Relaxed structures from a DFT study of Br2 adsorbed on β-Si3N4(0001) with 6.0 NH2 and 6.0 NH per nm²

They can include metastable forms and reference structures, such as a clean host or a free molecule. Learned potentials proposed many of the starting structures, and made any amorphous part.

A slab (Br2H45N69Si45), relaxed in r2SCAN+rVV10 with the first 60 atoms held:
161
Lattice="13.1581 0 0 -6.5791 11.3953 0 0 0 26" pbc="T T F"
H 10.907 0.976 5
H 6.859 1.361 5
H 1.971 1.461 5
H 4.328 4.775 5
H 0.28 5.159 5
H 8.55 5.26 5
H -2.251 8.573 5
H 6.859 8.957 5
H 1.971 9.058 5
H 4.546 1.866 5.36
H -0.657 2.727 5.36
H 9.268 3.005 5.359
H -2.033 5.664 5.36
H 5.922 6.525 5.36
H 2.689 6.803 5.359
H 4.546 9.463 5.36
H -0.657 10.323 5.36
H -3.89 10.602 5.359
N 8.772 0 6.197
Si 10.487 0.212 6.197
Si 7.731 1.379 6.197
Si 1.52 2.207 6.197
N -0.203 2.392 6.197
N 4.609 2.426 6.197
N 8.752 2.779 6.197
N 2.193 3.798 6.197
Si 3.908 4.011 6.197
Si 1.152 5.177 6.197
Si 8.099 6.006 6.197
N -1.97 6.225 6.197
N 6.376 6.191 6.197
N 2.173 6.577 6.197
N -4.386 7.597 6.197
Si -2.672 7.809 6.197
Si 7.731 8.975 6.197
Si 1.52 9.804 6.197
N -0.203 9.989 6.197
N 4.609 10.023 6.197
N -4.406 10.375 6.197
N 4.386 0 7.649
N 10.985 1.02 7.649
N 1.97 1.372 7.649
N 6.782 1.406 7.649
Si 5.059 1.591 7.649
Si -1.152 2.42 7.649
Si 9.251 3.586 7.649
N -2.193 3.799 7.649
N 4.406 4.818 7.649
N 0.203 5.205 7.649
N 8.549 5.171 7.649
Si -1.52 5.389 7.649
Si 5.427 6.218 7.649
Si 2.672 7.384 7.649
N 4.386 7.597 7.649
N -2.173 8.617 7.649
N 1.97 8.969 7.649
N 6.782 9.003 7.649
Si 5.059 9.188 7.649
Si -1.152 10.017 7.649
Si -3.908 11.183 7.649
N 8.773 -0.001 9.127
Si 10.493 0.199 9.102
Si 7.739 1.39 9.103
Si 1.506 2.21 9.095
N -0.218 2.39 9.095
N 4.614 2.412 9.097
N 8.76 2.793 9.092
N 2.192 3.798 9.136
Si 3.915 4 9.104
Si 1.159 5.192 9.104
Si 8.084 6.008 9.101
N -1.959 6.213 9.094
N 6.358 6.189 9.096
N 2.182 6.591 9.097
N -4.387 7.599 9.127
Si -2.666 7.798 9.104
Si 7.736 8.987 9.103
Si 1.506 9.805 9.104
N -0.219 9.987 9.096
N 4.618 10.01 9.095
N -4.401 10.391 9.096
Si -1.175 2.411 10.547
N 10.992 1.001 10.556
N 1.954 1.374 10.557
N 6.8 1.418 10.556
Si 5.083 1.582 10.553
Si 9.243 3.608 10.55
N -2.194 3.803 10.639
N 4.402 4.804 10.561
N 0.219 5.218 10.561
N 8.532 5.181 10.553
Si -1.503 5.388 10.555
Si 5.415 6.207 10.559
Si 2.668 7.404 10.559
N -2.172 8.597 10.558
N 1.949 8.974 10.559
N 6.795 9.021 10.559
Si 5.074 9.187 10.56
Si -1.163 9.999 10.558
Si -3.904 11.191 10.555
N -2.191 11.392 10.645
N 4.386 7.599 10.65
N -0.162 2.448 11.929
N 4.55 2.454 11.92
N 8.752 2.734 11.925
N -2.013 6.247 11.937
N 6.422 6.216 11.938
N 2.18 6.525 11.941
N -0.161 10.013 11.94
N 4.561 10.055 11.941
N -4.407 10.332 11.948
Si 10.467 0.231 12.022
Si 7.727 1.373 12.028
Si 1.529 2.246 11.975
Si 3.907 4.027 12.031
Si 1.142 5.174 12.029
Si 8.118 6.008 12.022
Si -2.676 7.821 12.031
Si 7.724 8.957 12.023
Si 1.533 9.807 12.025
N 8.765 0.001 12.174
N 2.196 3.801 12.203
N -4.384 7.599 12.177
H 9.488 2.715 12.629
H -0.495 3.143 12.599
H -2.426 5.616 12.623
H 2.926 6.498 12.635
H 6.08 6.885 12.627
H 4.138 9.424 12.622
H -3.64 10.264 12.62
H -0.533 10.648 12.644
H 4.424 1.848 12.724
H 1.442 0.34 13.305
N 10.898 1.142 13.421
N 6.766 1.36 13.439
N 4.35 4.905 13.445
N 0.145 5.093 13.437
N 8.681 5.181 13.427
N -2.25 8.707 13.432
N 6.727 8.895 13.429
N 2.096 8.983 13.435
N 1.791 1.287 13.472
H 11.868 1.366 13.576
H 8.358 4.239 13.592
H 5.327 5.12 13.577
H -0.529 5.834 13.568
H 1.762 8.041 13.581
H -1.296 8.955 13.639
H 6.03 9.613 13.56
H 6.177 2.135 13.694
H 7.04 0.823 14.247
H 1.261 1.712 14.228
H 10.428 0.877 14.275
H 3.926 4.571 14.3
H 0.654 4.911 14.292
H 8.673 5.729 14.276
H -2.784 8.555 14.274
H 7.205 8.672 14.29
H 2.013 9.526 14.284
Br 3.592 0.591 14.738
Br -1.174 11.029 16.128

A slab (Br2H45N69Si45), relaxed in r2SCAN+rVV10 with the first 60 atoms held:
161
Lattice="13.1581 0 0 -6.5791 11.3953 0 0 0 26" pbc="T T F"
H 10.907 0.976 5
H 6.859 1.361 5
H 1.971 1.461 5
H 4.328 4.775 5
H 0.28 5.159 5
H 8.55 5.26 5
H -2.251 8.573 5
H 6.859 8.957 5
H 1.971 9.058 5
H 4.546 1.866 5.36
H -0.657 2.727 5.36
H 9.268 3.005 5.359
H -2.033 5.664 5.36
H 5.922 6.525 5.36
H 2.689 6.803 5.359
H 4.546 9.463 5.36
H -0.657 10.323 5.36
H -3.89 10.602 5.359
N 8.772 0 6.197
Si 10.487 0.212 6.197
Si 7.731 1.379 6.197
Si 1.52 2.207 6.197
N -0.203 2.392 6.197
N 4.609 2.426 6.197
N 8.752 2.779 6.197
N 2.193 3.798 6.197
Si 3.908 4.011 6.197
Si 1.152 5.177 6.197
Si 8.099 6.006 6.197
N -1.97 6.225 6.197
N 6.376 6.191 6.197
N 2.173 6.577 6.197
N -4.386 7.597 6.197
Si -2.672 7.809 6.197
Si 7.731 8.975 6.197
Si 1.52 9.804 6.197
N -0.203 9.989 6.197
N 4.609 10.023 6.197
N -4.406 10.375 6.197
N 4.386 0 7.649
N 10.985 1.02 7.649
N 1.97 1.372 7.649
N 6.782 1.406 7.649
Si 5.059 1.591 7.649
Si -1.152 2.42 7.649
Si 9.251 3.586 7.649
N -2.193 3.799 7.649
N 4.406 4.818 7.649
N 0.203 5.205 7.649
N 8.549 5.171 7.649
Si -1.52 5.389 7.649
Si 5.427 6.218 7.649
Si 2.672 7.384 7.649
N 4.386 7.597 7.649
N -2.173 8.617 7.649
N 1.97 8.969 7.649
N 6.782 9.003 7.649
Si 5.059 9.188 7.649
Si -1.152 10.017 7.649
Si -3.908 11.183 7.649
N 8.772 0.002 9.126
Si 10.492 0.203 9.102
Si 7.738 1.391 9.103
Si 1.504 2.206 9.104
N -0.22 2.391 9.095
N 4.621 2.415 9.097
N 8.759 2.793 9.095
N 2.194 3.796 9.126
Si 3.912 3.997 9.094
Si 1.156 5.183 9.102
Si 8.087 6.006 9.103
N -1.961 6.21 9.096
N 6.36 6.191 9.094
N 2.181 6.586 9.098
N -4.385 7.596 9.129
Si -2.664 7.797 9.103
Si 7.741 8.988 9.101
Si 1.506 9.808 9.101
N -0.22 9.988 9.096
N 4.617 10.012 9.094
N -4.398 10.391 9.096
N 4.404 4.811 10.546
Si 2.667 7.406 10.549
N 10.988 1.002 10.556
N 1.952 1.382 10.558
N 6.798 1.414 10.559
Si 5.081 1.588 10.559
Si -1.164 2.408 10.557
Si 9.243 3.599 10.56
N 0.215 5.198 10.555
N 8.525 5.172 10.558
Si -1.504 5.383 10.559
Si 5.415 6.215 10.551
N 4.386 7.603 10.647
N -2.171 8.6 10.557
N 1.962 8.982 10.556
N 6.796 9.011 10.554
Si 5.079 9.189 10.552
Si -1.167 10.005 10.557
Si -3.914 11.205 10.56
N 4.386 0.004 10.653
N 10.961 3.797 10.652
N -0.159 2.409 11.937
N 4.581 2.471 11.938
N 8.744 2.724 11.941
N 6.415 6.229 11.945
N -2.009 6.254 11.94
N 2.149 6.53 11.922
N -0.161 10.007 11.939
N 4.568 10.053 11.936
N -4.412 10.325 11.936
Si 10.48 0.231 12.023
Si 7.719 1.359 12.031
Si 1.533 2.198 12.037
Si 3.871 4.013 11.982
Si 1.132 5.161 12.029
Si 8.119 6.004 12.023
Si -2.681 7.825 12.024
Si 7.727 8.961 12.016
Si 1.532 9.812 12.015
N 2.186 3.801 12.174
N 8.77 7.594 12.177
N 2.199 11.392 12.177
H 4.205 1.843 12.647
H 9.491 2.699 12.633
H -0.519 3.048 12.643
H -2.414 5.622 12.63
H 6.118 6.968 12.586
H 4.222 9.414 12.645
H -3.669 10.301 12.633
H -0.495 10.691 12.619
H 2.52 6.939 12.769
N 10.916 1.12 13.434
N 6.73 1.251 13.433
N 2.085 1.385 13.433
H 5.421 5.123 13.357
N 8.666 5.173 13.431
N -2.26 8.73 13.428
N 6.721 8.88 13.424
N 4.454 4.813 13.456
N 0.176 5.114 13.453
N 2.031 8.961 13.455
H 1.803 0.442 13.638
H 11.892 1.304 13.611
H 8.345 4.228 13.582
H -0.517 5.823 13.632
H -1.297 8.982 13.584
H 6.1 9.661 13.587
H 6.068 1.977 13.664
H 3.902 5.595 13.786
H 1.401 8.232 13.765
H 2.197 9.589 14.232
H 7.186 0.916 14.27
H 10.425 0.872 14.28
H 2.321 1.918 14.257
H 0.612 4.763 14.292
H 8.627 5.712 14.285
H -2.725 8.468 14.285
H 7.221 8.64 14.269
Br 4.419 3.369 15.261
Br 4.4 1.741 17.099

A slab (Br2H45N69Si45), relaxed in r2SCAN+rVV10 with the first 60 atoms held:
161
Lattice="13.1581 0 0 -6.5791 11.3953 0 0 0 26" pbc="T T F"
H 10.907 0.976 5
H 6.859 1.361 5
H 1.971 1.461 5
H 4.328 4.775 5
H 0.28 5.159 5
H 8.55 5.26 5
H -2.251 8.573 5
H 6.859 8.957 5
H 1.971 9.058 5
H 4.546 1.866 5.36
H -0.657 2.727 5.36
H 9.268 3.005 5.359
H -2.033 5.664 5.36
H 5.922 6.525 5.36
H 2.689 6.803 5.359
H 4.546 9.463 5.36
H -0.657 10.323 5.36
H -3.89 10.602 5.359
N 8.772 0 6.197
Si 10.487 0.212 6.197
Si 7.731 1.379 6.197
Si 1.52 2.207 6.197
N -0.203 2.392 6.197
N 4.609 2.426 6.197
N 8.752 2.779 6.197
N 2.193 3.798 6.197
Si 3.908 4.011 6.197
Si 1.152 5.177 6.197
Si 8.099 6.006 6.197
N -1.97 6.225 6.197
N 6.376 6.191 6.197
N 2.173 6.577 6.197
N -4.386 7.597 6.197
Si -2.672 7.809 6.197
Si 7.731 8.975 6.197
Si 1.52 9.804 6.197
N -0.203 9.989 6.197
N 4.609 10.023 6.197
N -4.406 10.375 6.197
N 4.386 0 7.649
N 10.985 1.02 7.649
N 1.97 1.372 7.649
N 6.782 1.406 7.649
Si 5.059 1.591 7.649
Si -1.152 2.42 7.649
Si 9.251 3.586 7.649
N -2.193 3.799 7.649
N 4.406 4.818 7.649
N 0.203 5.205 7.649
N 8.549 5.171 7.649
Si -1.52 5.389 7.649
Si 5.427 6.218 7.649
Si 2.672 7.384 7.649
N 4.386 7.597 7.649
N -2.173 8.617 7.649
N 1.97 8.969 7.649
N 6.782 9.003 7.649
Si 5.059 9.188 7.649
Si -1.152 10.017 7.649
Si -3.908 11.183 7.649
N 8.772 0.001 9.129
Si 10.492 0.202 9.103
Si 7.738 1.392 9.103
Si 1.505 2.207 9.104
N -0.219 2.39 9.095
N 4.618 2.413 9.096
N 8.76 2.794 9.096
N 2.192 3.797 9.126
Si 3.911 3.997 9.101
Si 1.158 5.187 9.102
Si 8.092 6.007 9.102
N -1.961 6.21 9.095
N 6.363 6.192 9.098
N 2.179 6.59 9.094
N -4.385 7.599 9.126
Si -2.662 7.796 9.104
Si 7.74 8.986 9.093
Si 1.504 9.807 9.101
N -0.221 9.988 9.097
N 4.617 10.01 9.095
N -4.402 10.391 9.097
Si 5.411 6.204 10.549
N 6.79 9.005 10.546
N 10.995 0.999 10.558
N 1.955 1.382 10.559
N 6.796 1.417 10.557
Si 5.077 1.583 10.557
Si -1.159 2.407 10.56
Si 9.248 3.603 10.559
N 4.398 4.804 10.556
N 0.217 5.217 10.556
N 8.549 5.184 10.555
Si -1.503 5.385 10.557
Si 2.661 7.401 10.553
N 4.38 7.594 10.648
N -2.173 8.596 10.559
N 1.956 8.977 10.554
Si 5.069 9.179 10.551
Si -1.168 10 10.56
Si -3.916 11.203 10.559
N -2.19 3.796 10.652
N -2.197 11.393 10.653
N -0.153 2.412 11.941
N 4.572 2.454 11.939
N 8.747 2.73 11.94
N 6.428 6.192 11.922
N -2.007 6.255 11.937
N 2.166 6.527 11.936
N -0.156 10.009 11.936
N 4.556 10.037 11.945
N -4.431 10.329 11.938
Si 10.478 0.23 12.023
Si 7.722 1.362 12.025
Si 1.542 2.207 12.032
Si 3.894 4.017 12.015
Si 1.138 5.162 12.023
Si 8.122 5.996 12.029
Si -2.671 7.826 12.037
Si 7.747 8.943 11.982
Si 1.534 9.809 12.016
N 8.776 0 12.177
N 2.192 3.806 12.177
N 8.773 7.589 12.175
H 4.146 1.822 12.619
H 9.496 2.696 12.63
H -0.504 3.071 12.634
H -2.38 5.623 12.643
H 2.894 6.546 12.645
H 4.063 9.411 12.585
H -3.699 10.317 12.648
H -0.508 10.664 12.633
H 5.889 6.314 12.769
N 10.925 1.118 13.432
N 6.728 1.275 13.429
N 2.13 1.405 13.433
N 0.15 5.093 13.434
N -2.242 8.71 13.433
N 2.108 8.978 13.424
H 6.007 9.727 13.355
N 4.379 4.875 13.456
N 8.641 5.192 13.453
N 6.762 9.047 13.455
H 11.904 1.312 13.583
H 6.029 1.984 13.585
H 8.373 4.238 13.633
H -0.497 5.847 13.613
H 1.743 8.05 13.588
H -1.283 8.936 13.638
H 1.833 0.468 13.664
H 5.326 4.696 13.767
H 6.365 8.177 13.788
H 3.752 4.702 14.231
H 10.478 0.813 14.285
H 7.188 1.002 14.285
H 2.193 1.967 14.27
H 0.611 4.789 14.279
H 8.727 5.745 14.293
H -2.82 8.645 14.258
H 2.067 9.532 14.269
Br -5.132 9.748 15.258
Br -3.712 10.558 17.091

A slab (Br2H45N69Si45), relaxed in r2SCAN+rVV10 with the first 60 atoms held:
161
Lattice="13.1581 0 0 -6.5791 11.3953 0 0 0 26" pbc="T T F"
H 10.907 0.976 5
H 6.859 1.361 5
H 1.971 1.461 5
H 4.328 4.775 5
H 0.28 5.159 5
H 8.55 5.26 5
H -2.251 8.573 5
H 6.859 8.957 5
H 1.971 9.058 5
H 4.546 1.866 5.36
H -0.657 2.727 5.36
H 9.268 3.005 5.359
H -2.033 5.664 5.36
H 5.922 6.525 5.36
H 2.689 6.803 5.359
H 4.546 9.463 5.36
H -0.657 10.323 5.36
H -3.89 10.602 5.359
N 8.772 0 6.197
Si 10.487 0.212 6.197
Si 7.731 1.379 6.197
Si 1.52 2.207 6.197
N -0.203 2.392 6.197
N 4.609 2.426 6.197
N 8.752 2.779 6.197
N 2.193 3.798 6.197
Si 3.908 4.011 6.197
Si 1.152 5.177 6.197
Si 8.099 6.006 6.197
N -1.97 6.225 6.197
N 6.376 6.191 6.197
N 2.173 6.577 6.197
N -4.386 7.597 6.197
Si -2.672 7.809 6.197
Si 7.731 8.975 6.197
Si 1.52 9.804 6.197
N -0.203 9.989 6.197
N 4.609 10.023 6.197
N -4.406 10.375 6.197
N 4.386 0 7.649
N 10.985 1.02 7.649
N 1.97 1.372 7.649
N 6.782 1.406 7.649
Si 5.059 1.591 7.649
Si -1.152 2.42 7.649
Si 9.251 3.586 7.649
N -2.193 3.799 7.649
N 4.406 4.818 7.649
N 0.203 5.205 7.649
N 8.549 5.171 7.649
Si -1.52 5.389 7.649
Si 5.427 6.218 7.649
Si 2.672 7.384 7.649
N 4.386 7.597 7.649
N -2.173 8.617 7.649
N 1.97 8.969 7.649
N 6.782 9.003 7.649
Si 5.059 9.188 7.649
Si -1.152 10.017 7.649
Si -3.908 11.183 7.649
N 8.774 0 9.127
Si 10.493 0.202 9.103
Si 7.74 1.39 9.101
Si 1.504 2.209 9.101
N -0.22 2.391 9.096
N 4.617 2.412 9.092
N 8.76 2.795 9.096
N 2.191 3.797 9.127
Si 3.913 3.998 9.103
Si 1.159 5.189 9.104
Si 8.085 6.005 9.104
N -1.962 6.21 9.097
N 6.361 6.193 9.097
N 2.179 6.591 9.096
N -4.386 7.598 9.136
Si -2.662 7.796 9.104
Si 7.74 8.986 9.095
Si 1.507 9.805 9.104
N -0.219 9.985 9.094
N 4.62 10.011 9.096
N -4.401 10.389 9.095
Si -3.904 11.208 10.547
N 10.994 1 10.559
N 1.949 1.375 10.556
N 6.8 1.416 10.554
Si 5.082 1.586 10.55
Si -1.161 2.407 10.56
Si 9.247 3.603 10.559
N 4.407 4.797 10.556
N 0.218 5.22 10.559
N 8.538 5.181 10.561
Si -1.501 5.383 10.559
Si 5.408 6.202 10.555
Si 2.661 7.403 10.559
N 4.382 7.596 10.646
N -2.17 8.596 10.561
N 1.952 8.977 10.559
N 6.792 9.015 10.557
Si 5.065 9.181 10.555
Si -1.161 10.003 10.555
N -2.189 11.394 10.639
N -2.191 3.797 10.651
N -0.153 2.417 11.942
N 4.57 2.448 11.925
N 8.751 2.726 11.938
N -2.02 6.245 11.941
N 6.428 6.225 11.922
N 2.173 6.527 11.941
N -0.162 10.016 11.937
N 4.572 10.046 11.947
N -4.377 10.312 11.929
Si 10.474 0.227 12.023
Si 7.723 1.361 12.022
Si 1.544 2.214 12.021
Si 3.903 4.016 12.027
Si 1.148 5.164 12.025
Si 8.112 5.998 12.031
Si -2.671 7.819 12.028
Si 7.759 8.95 11.975
Si 1.531 9.802 12.031
N 2.196 3.802 12.174
N 8.772 7.593 12.203
N 2.194 11.392 12.178
H 4.182 1.82 12.628
H 9.502 2.686 12.627
H -0.488 3.099 12.623
H -2.418 5.612 12.634
H 2.909 6.531 12.644
H 4.132 9.415 12.621
H -3.609 10.251 12.598
H -0.502 10.69 12.622
H 5.967 6.64 12.726
H 6.151 9.975 13.308
N 10.919 1.12 13.429
N 6.724 1.288 13.427
N 2.118 1.386 13.421
N 4.37 4.856 13.439
N 0.152 5.089 13.435
N 8.651 5.176 13.445
N -2.242 8.723 13.436
N 2.085 8.988 13.432
N 6.797 9.198 13.471
H 1.83 0.433 13.575
H 11.889 1.365 13.56
H 6.069 2.039 13.587
H 8.349 4.221 13.576
H -0.499 5.847 13.579
H 1.819 8.037 13.635
H -1.263 8.938 13.566
H 5.336 4.976 13.694
H 3.769 4.873 14.248
H 7.427 9.439 14.231
H 10.489 0.815 14.291
H 7.204 1.03 14.277
H 2.121 1.924 14.275
H 0.663 4.891 14.285
H 8.572 5.709 14.3
H -2.652 8.373 14.292
H 2.208 9.525 14.277
Br 5.287 7.989 14.742
Br 3.558 6.901 16.138
